Relaxed crystal structures

V2AgAl (P4/mmm), relaxed in r2SCAN:
{"group": "P4/mmm", "cell": {"a": 3.738, "c": 4.324}, "sites": [["V", "2e", 0, 0.5, 0.5], ["Ag", "1a", 0, 0, 0], ["Al", "1c", 0.5, 0.5, 0]]}

V2AgAl (I4/mmm), relaxed in r2SCAN:
{"group": "I4/mmm", "cell": {"a": 4.792, "c": 5.517}, "sites": [["V", "4d", 0, 0.5, 0.25], ["Ag", "2a", 0, 0, 0], ["Al", "2b", 0, 0, 0.5]]}

V2AgAl (P4/mmm), relaxed in r2SCAN:
{"group": "P4/mmm", "cell": {"a": 3.069, "c": 19.059}, "sites": [["Al", "1a", 0, 0, 0], ["V", "2h", 0.5, 0.5, 0.0852], ["V", "2g", 0, 0, 0.1567], ["V", "2h", 0.5, 0.5, 0.2286], ["Al", "2g", 0, 0, 0.3132], ["Ag", "2h", 0.5, 0.5, 0.3992], ["Ag", "1b", 0, 0, 0.5]]}

V2AgAl (P4/nmm), relaxed in r2SCAN:
{"group": "P4/nmm", "origin": 1, "cell": {"a": 4.303, "c": 32.577}, "sites": [["V", "2a", 0, 0, 0], ["Al", "2c", 0, 0.5, 0.047], ["V", "2c", 0, 0.5, 0.953], ["V", "4f", 0, 0, 0.0939], ["V", "2c", 0, 0.5, 0.1411], ["Al", "2c", 0, 0.5, 0.8592], ["V", "4f", 0, 0, 0.1878], ["Al", "2c", 0, 0.5, 0.2338], ["V", "2c", 0, 0.5, 0.7643], ["V", "4f", 0, 0, 0.2809], ["Al", "2c", 0, 0.5, 0.3303], ["Al", "2c", 0, 0.5, 0.6703], ["Ag", "4f", 0, 0, 0.3821], ["Ag", "2c", 0, 0.5, 0.4416], ["Ag", "2c", 0, 0.5, 0.5583], ["Ag", "2b", 0, 0, 0.5]]}

V2AgAl (P4/nmm), relaxed in r2SCAN:
{"group": "P4/nmm", "origin": 1, "cell": {"a": 4.294, "c": 59.028}, "sites": [["V", "2a", 0, 0, 0], ["Al", "2c", 0, 0.5, 0.026], ["V", "2c", 0, 0.5, 0.9739], ["V", "4f", 0, 0, 0.0519], ["V", "2c", 0, 0.5, 0.0785], ["Al", "2c", 0, 0.5, 0.9226], ["V", "4f", 0, 0, 0.1035], ["Al", "2c", 0, 0.5, 0.1311], ["Al", "2c", 0, 0.5, 0.8689], ["V", "4f", 0, 0, 0.1587], ["V", "2c", 0, 0.5, 0.1837], ["Al", "2c", 0, 0.5, 0.8152], ["V", "4f", 0, 0, 0.2104], ["Al", "2c", 0, 0.5, 0.2362], ["V", "2c", 0, 0.5, 0.7639], ["V", "4f", 0, 0, 0.2622], ["V", "2c", 0, 0.5, 0.2885], ["Al", "2c", 0, 0.5, 0.7124], ["V", "4f", 0, 0, 0.3137], ["Al", "2c", 0, 0.5, 0.3407], ["Al", "2c", 0, 0.5, 0.659], ["Ag", "4f", 0, 0, 0.3698], ["Ag", "2c", 0, 0.5, 0.4028], ["Ag", "2c", 0, 0.5, 0.5972], ["Ag", "4f", 0, 0, 0.4352], ["Ag", "2c", 0, 0.5, 0.4676], ["Ag", "2c", 0, 0.5, 0.5325], ["Ag", "2b", 0, 0, 0.5]]}

V2AgAl (P4/nmm), relaxed in r2SCAN:
{"group": "P4/nmm", "origin": 1, "cell": {"a": 4.31, "c": 51.874}, "sites": [["V", "2a", 0, 0, 0], ["Al", "2c", 0, 0.5, 0.0295], ["V", "2c", 0, 0.5, 0.9705], ["V", "4f", 0, 0, 0.0589], ["V", "2c", 0, 0.5, 0.0884], ["Al", "2c", 0, 0.5, 0.9116], ["V", "4f", 0, 0, 0.1178], ["Al", "2c", 0, 0.5, 0.1473], ["V", "2c", 0, 0.5, 0.8527], ["V", "4f", 0, 0, 0.1767], ["V", "2c", 0, 0.5, 0.2063], ["Al", "2c", 0, 0.5, 0.7939], ["V", "4f", 0, 0, 0.2356], ["Al", "2c", 0, 0.5, 0.2644], ["V", "2c", 0, 0.5, 0.7344], ["V", "4f", 0, 0, 0.2939], ["Al", "2c", 0, 0.5, 0.3248], ["Al", "2c", 0, 0.5, 0.6755], ["Ag", "4f", 0, 0, 0.3571], ["Ag", "2c", 0, 0.5, 0.3942], ["Ag", "2c", 0, 0.5, 0.6058], ["Ag", "4f", 0, 0, 0.4309], ["Al", "2c", 0, 0.5, 0.4654], ["Ag", "2c", 0, 0.5, 0.5346], ["Ag", "2b", 0, 0, 0.5]]}

V2AgAl (Pmma), relaxed in r2SCAN:
{"group": "Pmma", "cell": {"a": 4.261, "b": 4.29, "c": 65.919}, "sites": [["V", "2e", 0.25, 0, 0.0125], ["Al", "2f", 0.25, 0.5, 0.9875], ["V", "2e", 0.25, 0, 0.9631], ["Al", "2f", 0.25, 0.5, 0.0376], ["V", "2e", 0.25, 0, 0.062], ["Al", "2f", 0.25, 0.5, 0.9383], ["V", "2e", 0.25, 0, 0.9157], ["V", "2f", 0.25, 0.5, 0.0849], ["Al", "2e", 0.25, 0, 0.1079], ["V", "2f", 0.25, 0.5, 0.8919], ["V", "2e", 0.25, 0, 0.8686], ["V", "2f", 0.25, 0.5, 0.1311], ["V", "2e", 0.25, 0, 0.1548], ["Al", "2f", 0.25, 0.5, 0.8453], ["V", "2e", 0.25, 0, 0.8221], ["V", "2f", 0.25, 0.5, 0.1781], ["Al", "2e", 0.25, 0, 0.2014], ["V", "2f", 0.25, 0.5, 0.7985], ["V", "2e", 0.25, 0, 0.7751], ["V", "2f", 0.25, 0.5, 0.2247], ["V", "2e", 0.25, 0, 0.2484], ["Al", "2f", 0.25, 0.5, 0.7519], ["V", "2e", 0.25, 0, 0.7286], ["V", "2f", 0.25, 0.5, 0.2716], ["Al", "2e", 0.25, 0, 0.2944], ["V", "2f", 0.25, 0.5, 0.7046], ["V", "2e", 0.25, 0, 0.6821], ["V", "2f", 0.25, 0.5, 0.3178], ["Al", "2e", 0.25, 0, 0.3425], ["Al", "2f", 0.25, 0.5, 0.6578], ["Ag", "2e", 0.25, 0, 0.6316], ["Ag", "2f", 0.25, 0.5, 0.3684], ["Ag", "2e", 0.25, 0, 0.3981], ["Ag", "2f", 0.25, 0.5, 0.6018], ["Ag", "2e", 0.25, 0, 0.5727], ["Ag", "2f", 0.25, 0.5, 0.4273], ["Ag", "2e", 0.25, 0, 0.4564], ["Ag", "2f", 0.25, 0.5, 0.5436], ["Ag", "2e", 0.25, 0, 0.5145], ["Ag", "2f", 0.25, 0.5, 0.4854]]}

V2AgAl (P4/nmm), relaxed in r2SCAN:
{"group": "P4/nmm", "origin": 2, "cell": {"a": 3.092, "c": 74.978}, "sites": [["V", "2c", 0.25, 0.25, 0.0554], ["V", "2c", 0.25, 0.25, 0.129], ["V", "2c", 0.25, 0.25, 0.172], ["V", "2c", 0.25, 0.25, 0.2086], ["V", "2c", 0.25, 0.25, 0.2517], ["V", "2c", 0.25, 0.25, 0.2882], ["V", "2c", 0.25, 0.25, 0.3312], ["V", "2c", 0.25, 0.25, 0.6534], ["V", "2c", 0.25, 0.25, 0.7301], ["V", "2c", 0.25, 0.25, 0.8097], ["V", "2c", 0.25, 0.25, 0.8865], ["V", "2c", 0.25, 0.25, 0.9293], ["Ag", "2c", 0.25, 0.25, 0.013], ["Ag", "2c", 0.25, 0.25, 0.4143], ["Ag", "2c", 0.25, 0.25, 0.4633], ["Ag", "2c", 0.25, 0.25, 0.5122], ["Ag", "2c", 0.25, 0.25, 0.5612], ["Ag", "2c", 0.25, 0.25, 0.611], ["Al", "2c", 0.25, 0.25, 0.0921], ["Al", "2c", 0.25, 0.25, 0.3673], ["Al", "2c", 0.25, 0.25, 0.6901], ["Al", "2c", 0.25, 0.25, 0.7699], ["Al", "2c", 0.25, 0.25, 0.8498], ["Al", "2c", 0.25, 0.25, 0.9654]]}
